Relaxed structures from a DFT study of the reaction H2S → SH* + H* (dissociative adsorption) on Ru(0001), with a quarter layer of O in hcp hollows (2×2)

They can include metastable forms and reference structures, such as a clean host or a free molecule. Learned potentials proposed many of the starting structures, and made any amorphous part.

A slab (H2O4Ru64S), relaxed in r2SCAN+rVV10 with the first 32 atoms held:
71
Lattice="10.788 0 0 -5.394 9.3427 0 0 0 22.5" pbc="T T F"
Ru 0 1.557 6
Ru 2.697 1.557 6
Ru 5.394 1.557 6
Ru 8.091 1.557 6
Ru -1.348 3.893 6
Ru 1.349 3.893 6
Ru 4.046 3.893 6
Ru 6.743 3.893 6
Ru -2.697 6.229 6
Ru 0 6.229 6
Ru 2.697 6.229 6
Ru 5.394 6.229 6
Ru -4.045 8.564 6
Ru -1.348 8.564 6
Ru 1.349 8.564 6
Ru 4.046 8.564 6
Ru 1.349 0.779 8.126
Ru 4.045 0.779 8.126
Ru 6.743 0.779 8.126
Ru 9.44 0.779 8.126
Ru 0 3.114 8.126
Ru 2.697 3.114 8.126
Ru 5.394 3.114 8.126
Ru 8.091 3.114 8.126
Ru -1.348 5.45 8.126
Ru 1.349 5.45 8.126
Ru 4.046 5.45 8.126
Ru 6.743 5.45 8.126
Ru -2.697 7.786 8.126
Ru 0 7.786 8.126
Ru 2.697 7.786 8.126
Ru 5.394 7.786 8.126
Ru -0.004 1.56 10.216
Ru 5.389 1.561 10.218
Ru -2.703 6.231 10.218
Ru 2.692 6.23 10.217
Ru 2.693 1.53 10.279
Ru 8.086 1.531 10.278
Ru -1.325 3.91 10.277
Ru 1.321 3.908 10.277
Ru 4.066 3.91 10.279
Ru 6.717 3.91 10.28
Ru -0.002 6.199 10.278
Ru 5.39 6.199 10.274
Ru -4.021 8.581 10.274
Ru -1.376 8.579 10.28
Ru 1.368 8.582 10.277
Ru 4.018 8.58 10.273
Ru 2.693 3.116 12.274
Ru 8.09 3.116 12.274
Ru -0.002 7.786 12.275
Ru 5.385 7.79 12.323
Ru 1.429 0.746 12.364
Ru 3.964 0.736 12.371
Ru 6.82 0.734 12.372
Ru 9.351 0.744 12.36
Ru -0.003 3.207 12.375
Ru 5.39 3.208 12.371
Ru -1.268 5.404 12.372
Ru 1.266 5.405 12.376
Ru 4.114 5.397 12.364
Ru 6.667 5.394 12.368
Ru -2.686 7.879 12.367
Ru 2.682 7.878 12.359
O -0.006 1.554 13.513
O 5.392 1.559 13.501
O -2.694 6.227 13.496
O 2.696 6.234 13.514
S 5.464 7.744 14.714
H 4.226 7.325 15.074
H 5.202 9.024 15.075

A slab (H2O4Ru64S), relaxed in r2SCAN+rVV10 with the first 32 atoms held:
71
Lattice="10.788 0 0 -5.394 9.3427 0 0 0 22.5" pbc="T T F"
Ru 0 1.557 6
Ru 2.697 1.557 6
Ru 5.394 1.557 6
Ru 8.091 1.557 6
Ru -1.348 3.893 6
Ru 1.349 3.893 6
Ru 4.046 3.893 6
Ru 6.743 3.893 6
Ru -2.697 6.229 6
Ru 0 6.229 6
Ru 2.697 6.229 6
Ru 5.394 6.229 6
Ru -4.045 8.564 6
Ru -1.348 8.564 6
Ru 1.349 8.564 6
Ru 4.046 8.564 6
Ru 1.349 0.779 8.126
Ru 4.045 0.779 8.126
Ru 6.743 0.779 8.126
Ru 9.44 0.779 8.126
Ru 0 3.114 8.126
Ru 2.697 3.114 8.126
Ru 5.394 3.114 8.126
Ru 8.091 3.114 8.126
Ru -1.348 5.45 8.126
Ru 1.349 5.45 8.126
Ru 4.046 5.45 8.126
Ru 6.743 5.45 8.126
Ru -2.697 7.786 8.126
Ru 0 7.786 8.126
Ru 2.697 7.786 8.126
Ru 5.394 7.786 8.126
Ru -0.005 1.56 10.217
Ru 5.39 1.561 10.218
Ru -2.702 6.231 10.217
Ru 2.693 6.231 10.217
Ru 2.695 1.532 10.278
Ru 8.087 1.531 10.278
Ru -1.326 3.91 10.277
Ru 1.321 3.908 10.276
Ru 4.067 3.91 10.28
Ru 6.717 3.909 10.278
Ru -0.004 6.2 10.277
Ru 5.391 6.199 10.274
Ru -4.024 8.58 10.273
Ru -1.373 8.579 10.277
Ru 1.37 8.581 10.279
Ru 4.017 8.581 10.274
Ru 2.693 3.117 12.274
Ru 8.089 3.116 12.274
Ru -0.003 7.786 12.274
Ru 5.396 7.792 12.323
Ru 1.43 0.746 12.359
Ru 3.962 0.734 12.371
Ru 6.817 0.737 12.371
Ru 9.352 0.746 12.364
Ru -0.004 3.207 12.374
Ru 5.392 3.207 12.371
Ru -1.274 5.407 12.374
Ru 1.262 5.404 12.37
Ru 4.115 5.395 12.366
Ru 6.668 5.397 12.365
Ru -2.687 7.878 12.36
Ru 2.681 7.879 12.366
O -0.003 1.555 13.513
O 5.388 1.559 13.502
O -2.703 6.235 13.513
O 2.688 6.228 13.495
S 5.315 7.747 14.716
H -4.234 7.34 15.082
H 5.564 9.03 15.075

A slab (H2O4Ru64S), relaxed in r2SCAN+rVV10 with the first 32 atoms held:
71
Lattice="10.788 0 0 -5.394 9.3427 0 0 0 22.5" pbc="T T F"
Ru 0 1.557 6
Ru 2.697 1.557 6
Ru 5.394 1.557 6
Ru 8.091 1.557 6
Ru -1.348 3.893 6
Ru 1.348 3.893 6
Ru 4.045 3.893 6
Ru 6.743 3.893 6
Ru -2.697 6.228 6
Ru 0 6.228 6
Ru 2.697 6.228 6
Ru 5.394 6.228 6
Ru -4.045 8.564 6
Ru -1.348 8.564 6
Ru 1.348 8.564 6
Ru 4.045 8.564 6
Ru 1.348 0.779 8.126
Ru 4.045 0.779 8.126
Ru 6.743 0.779 8.126
Ru 9.44 0.779 8.126
Ru 0 3.114 8.126
Ru 2.697 3.114 8.126
Ru 5.394 3.114 8.126
Ru 8.091 3.114 8.126
Ru -1.348 5.45 8.126
Ru 1.348 5.45 8.126
Ru 4.045 5.45 8.126
Ru 6.743 5.45 8.126
Ru -2.697 7.786 8.126
Ru 0 7.786 8.126
Ru 2.697 7.786 8.126
Ru 5.394 7.786 8.126
Ru -0.005 1.559 10.217
Ru 5.39 1.559 10.218
Ru -2.701 6.231 10.217
Ru 2.692 6.231 10.217
Ru 2.693 1.53 10.28
Ru 8.088 1.53 10.28
Ru -1.326 3.911 10.277
Ru 1.321 3.909 10.277
Ru 4.067 3.908 10.278
Ru 6.717 3.907 10.278
Ru -0.003 6.2 10.277
Ru 5.39 6.201 10.273
Ru -4.021 8.581 10.274
Ru -1.375 8.578 10.279
Ru 1.37 8.581 10.278
Ru 4.017 8.581 10.274
Ru 2.693 3.117 12.274
Ru 8.089 3.116 12.274
Ru -0.002 7.787 12.274
Ru 5.39 7.78 12.323
Ru 1.431 0.746 12.365
Ru 3.964 0.734 12.371
Ru 6.817 0.734 12.371
Ru 9.35 0.745 12.367
Ru -0.003 3.212 12.371
Ru 5.391 3.209 12.372
Ru -1.274 5.407 12.374
Ru 1.266 5.406 12.375
Ru 4.115 5.396 12.359
Ru 6.667 5.395 12.361
Ru -2.687 7.877 12.365
Ru 2.682 7.876 12.364
O -0.004 1.566 13.494
O 5.39 1.561 13.501
O -2.704 6.231 13.514
O 2.698 6.231 13.513
S 5.392 7.864 14.715
H 4.412 7 15.076
H 6.371 7 15.075

A slab (H2O4Ru64S), relaxed in r2SCAN+rVV10 with the first 32 atoms held:
71
Lattice="10.788 0 0 -5.394 9.3427 0 0 0 22.5" pbc="T T F"
Ru 0 1.557 6
Ru 2.697 1.557 6
Ru 5.394 1.557 6
Ru 8.091 1.557 6
Ru -1.348 3.893 6
Ru 1.349 3.893 6
Ru 4.046 3.893 6
Ru 6.743 3.893 6
Ru -2.697 6.229 6
Ru 0 6.229 6
Ru 2.697 6.229 6
Ru 5.394 6.229 6
Ru -4.045 8.564 6
Ru -1.348 8.564 6
Ru 1.349 8.564 6
Ru 4.046 8.564 6
Ru 1.349 0.779 8.126
Ru 4.045 0.779 8.126
Ru 6.743 0.779 8.126
Ru 9.44 0.779 8.126
Ru 0 3.114 8.126
Ru 2.697 3.114 8.126
Ru 5.394 3.114 8.126
Ru 8.091 3.114 8.126
Ru -1.348 5.45 8.126
Ru 1.349 5.45 8.126
Ru 4.046 5.45 8.126
Ru 6.743 5.45 8.126
Ru -2.697 7.786 8.126
Ru 0 7.786 8.126
Ru 2.697 7.786 8.126
Ru 5.394 7.786 8.126
Ru 0 1.551 10.23
Ru 5.382 1.56 10.223
Ru -2.701 6.238 10.221
Ru 2.69 6.228 10.215
Ru 2.679 1.533 10.269
Ru 8.082 1.53 10.264
Ru -1.337 3.914 10.269
Ru 1.322 3.909 10.269
Ru 4.068 3.917 10.263
Ru 6.717 3.908 10.271
Ru -0.006 6.196 10.268
Ru 5.383 6.206 10.275
Ru -4.037 8.583 10.265
Ru -1.383 8.579 10.275
Ru 1.373 8.577 10.258
Ru 4.022 8.572 10.266
Ru 9.335 0.722 12.348
Ru 2.695 3.11 12.304
Ru 8.087 3.115 12.266
Ru -0.03 3.219 12.348
Ru 0.017 7.772 12.282
Ru 5.406 7.808 12.274
Ru 4.028 0.732 12.393
Ru 6.832 0.729 12.354
Ru 5.405 3.224 12.358
Ru -1.275 5.411 12.371
Ru 1.264 5.408 12.363
Ru 4.116 5.412 12.367
Ru 6.652 5.41 12.36
Ru -2.711 7.857 12.392
Ru 2.689 7.87 12.359
Ru 1.413 0.764 12.501
H -1.254 8.503 13.415
O -0.169 1.594 13.511
O 5.482 1.614 13.497
O -2.735 6.186 13.507
O 2.688 6.23 13.5
S 2.527 1.938 14.327
H 1.364 2.345 14.907

A slab (H2O4Ru64S), relaxed in r2SCAN+rVV10 with the first 32 atoms held:
71
Lattice="10.788 0 0 -5.394 9.3427 0 0 0 22.5" pbc="T T F"
Ru 0 1.557 6
Ru 2.697 1.557 6
Ru 5.394 1.557 6
Ru 8.091 1.557 6
Ru -1.348 3.893 6
Ru 1.349 3.893 6
Ru 4.046 3.893 6
Ru 6.743 3.893 6
Ru -2.697 6.229 6
Ru 0 6.229 6
Ru 2.697 6.229 6
Ru 5.394 6.229 6
Ru -4.045 8.564 6
Ru -1.348 8.564 6
Ru 1.349 8.564 6
Ru 4.046 8.564 6
Ru 1.349 0.779 8.126
Ru 4.045 0.779 8.126
Ru 6.743 0.779 8.126
Ru 9.44 0.779 8.126
Ru 0 3.114 8.126
Ru 2.697 3.114 8.126
Ru 5.394 3.114 8.126
Ru 8.091 3.114 8.126
Ru -1.348 5.45 8.126
Ru 1.349 5.45 8.126
Ru 4.046 5.45 8.126
Ru 6.743 5.45 8.126
Ru -2.697 7.786 8.126
Ru 0 7.786 8.126
Ru 2.697 7.786 8.126
Ru 5.394 7.786 8.126
Ru -0.009 1.559 10.225
Ru 5.397 1.554 10.226
Ru -2.701 6.233 10.215
Ru 2.695 6.234 10.224
Ru 2.702 1.532 10.267
Ru 8.098 1.537 10.259
Ru -1.331 3.91 10.263
Ru 1.323 3.911 10.259
Ru 4.067 3.91 10.264
Ru 6.722 3.912 10.264
Ru -0.006 6.203 10.261
Ru 5.398 6.198 10.28
Ru -4.026 8.576 10.28
Ru -1.376 8.582 10.273
Ru 1.371 8.581 10.269
Ru 4.033 8.589 10.275
Ru 2.701 3.118 12.259
Ru 8.09 3.105 12.263
Ru 0.004 3.228 12.344
Ru 1.25 5.396 12.35
Ru -0.005 7.785 12.264
Ru 1.451 0.749 12.354
Ru 3.968 0.731 12.37
Ru 6.802 0.736 12.351
Ru 5.399 3.192 12.356
Ru -1.271 5.408 12.357
Ru 4.103 5.37 12.386
Ru 6.701 5.386 12.395
Ru 5.38 7.811 12.378
Ru -2.694 7.874 12.367
Ru 2.657 7.855 12.368
Ru 9.362 0.744 12.478
H 5.417 6.283 13.382
O 5.394 1.56 13.502
O 0.112 1.673 13.497
O -2.646 6.23 13.514
O 2.636 6.161 13.501
S 4.433 8.688 14.366
H 3.42 7.839 14.694

A slab (H2O4Ru64S), relaxed in r2SCAN+rVV10 with the first 32 atoms held:
71
Lattice="10.788 0 0 -5.394 9.3427 0 0 0 22.5" pbc="T T F"
Ru 0 1.557 6
Ru 2.697 1.557 6
Ru 5.394 1.557 6
Ru 8.091 1.557 6
Ru -1.348 3.893 6
Ru 1.349 3.893 6
Ru 4.046 3.893 6
Ru 6.743 3.893 6
Ru -2.697 6.229 6
Ru 0 6.229 6
Ru 2.697 6.229 6
Ru 5.394 6.229 6
Ru -4.045 8.564 6
Ru -1.348 8.564 6
Ru 1.349 8.564 6
Ru 4.046 8.564 6
Ru 1.349 0.779 8.126
Ru 4.045 0.779 8.126
Ru 6.743 0.779 8.126
Ru 9.44 0.779 8.126
Ru 0 3.114 8.126
Ru 2.697 3.114 8.126
Ru 5.394 3.114 8.126
Ru 8.091 3.114 8.126
Ru -1.348 5.45 8.126
Ru 1.349 5.45 8.126
Ru 4.046 5.45 8.126
Ru 6.743 5.45 8.126
Ru -2.697 7.786 8.126
Ru 0 7.786 8.126
Ru 2.697 7.786 8.126
Ru 5.394 7.786 8.126
Ru -0.005 1.556 10.224
Ru 5.399 1.557 10.226
Ru -2.703 6.23 10.215
Ru 2.691 6.235 10.225
Ru 2.693 1.531 10.264
Ru 8.088 1.53 10.269
Ru -1.33 3.911 10.261
Ru 1.32 3.905 10.259
Ru 4.07 3.901 10.267
Ru 6.714 3.908 10.273
Ru -0.006 6.205 10.262
Ru 5.393 6.206 10.279
Ru -4.017 8.575 10.28
Ru -1.375 8.573 10.264
Ru 1.37 8.568 10.259
Ru 4.018 8.563 10.274
Ru 2.695 3.11 12.259
Ru 8.088 3.119 12.264
Ru -0.002 3.226 12.349
Ru 1.251 5.389 12.344
Ru 0.007 7.791 12.263
Ru 3.982 0.736 12.356
Ru 6.809 0.747 12.351
Ru 1.447 0.77 12.386
Ru 9.359 0.778 12.368
Ru 5.397 3.206 12.369
Ru -1.274 5.404 12.356
Ru 4.123 5.376 12.354
Ru 6.668 5.404 12.367
Ru 5.366 7.785 12.378
Ru -2.662 7.853 12.394
Ru 2.688 7.869 12.477
H -4.081 8.515 13.381
O 0.029 1.643 13.5
O 5.392 1.556 13.501
O 2.652 6.073 13.497
O -2.672 6.183 13.515
S 4.132 8.171 14.366
H 9.753 0.13 14.696

A slab (H2O4Ru64S), relaxed in r2SCAN+rVV10 with the first 32 atoms held:
71
Lattice="10.788 0 0 -5.394 9.3427 0 0 0 22.5" pbc="T T F"
Ru 0 1.557 6
Ru 2.697 1.557 6
Ru 5.394 1.557 6
Ru 8.091 1.557 6
Ru -1.348 3.893 6
Ru 1.348 3.893 6
Ru 4.045 3.893 6
Ru 6.743 3.893 6
Ru -2.697 6.228 6
Ru 0 6.228 6
Ru 2.697 6.228 6
Ru 5.394 6.228 6
Ru -4.045 8.564 6
Ru -1.348 8.564 6
Ru 1.348 8.564 6
Ru 4.045 8.564 6
Ru 1.348 0.779 8.126
Ru 4.045 0.779 8.126
Ru 6.743 0.779 8.126
Ru 9.44 0.779 8.126
Ru 0 3.114 8.126
Ru 2.697 3.114 8.126
Ru 5.394 3.114 8.126
Ru 8.091 3.114 8.126
Ru -1.348 5.45 8.126
Ru 1.348 5.45 8.126
Ru 4.045 5.45 8.126
Ru 6.743 5.45 8.126
Ru -2.697 7.786 8.126
Ru 0 7.786 8.126
Ru 2.697 7.786 8.126
Ru 5.394 7.786 8.126
Ru 0.005 1.564 10.223
Ru 5.389 1.552 10.217
Ru 6.73 3.904 10.246
Ru -2.715 6.234 10.25
Ru 2.694 6.226 10.216
Ru -4.049 8.581 10.248
Ru 2.689 1.521 10.276
Ru 8.093 1.545 10.295
Ru -1.33 3.88 10.256
Ru 1.324 3.905 10.275
Ru 4.059 3.917 10.265
Ru 0.019 6.217 10.253
Ru 5.387 6.221 10.265
Ru -1.366 8.583 10.257
Ru 1.373 8.584 10.271
Ru 4.031 8.574 10.29
Ru 2.692 3.108 12.271
Ru 5.359 3.176 12.322
Ru 8.065 3.188 12.314
Ru -1.288 5.444 12.289
Ru -0.027 7.768 12.296
Ru 5.438 7.755 12.283
Ru 1.434 0.734 12.366
Ru 6.824 0.733 12.381
Ru 9.365 0.732 12.377
Ru 3.966 0.761 12.364
Ru 0.02 3.194 12.36
Ru 1.311 5.391 12.36
Ru 4.125 5.397 12.361
Ru 6.714 5.384 12.358
Ru -2.693 7.807 12.352
Ru 2.705 7.874 12.375
O 0.004 1.545 13.493
O 5.396 1.569 13.503
O 2.723 6.228 13.498
O 7.489 4.302 14.043
S -1.336 7.221 14.176
H -1.319 5.803 14.295
H 6.806 3.869 14.574
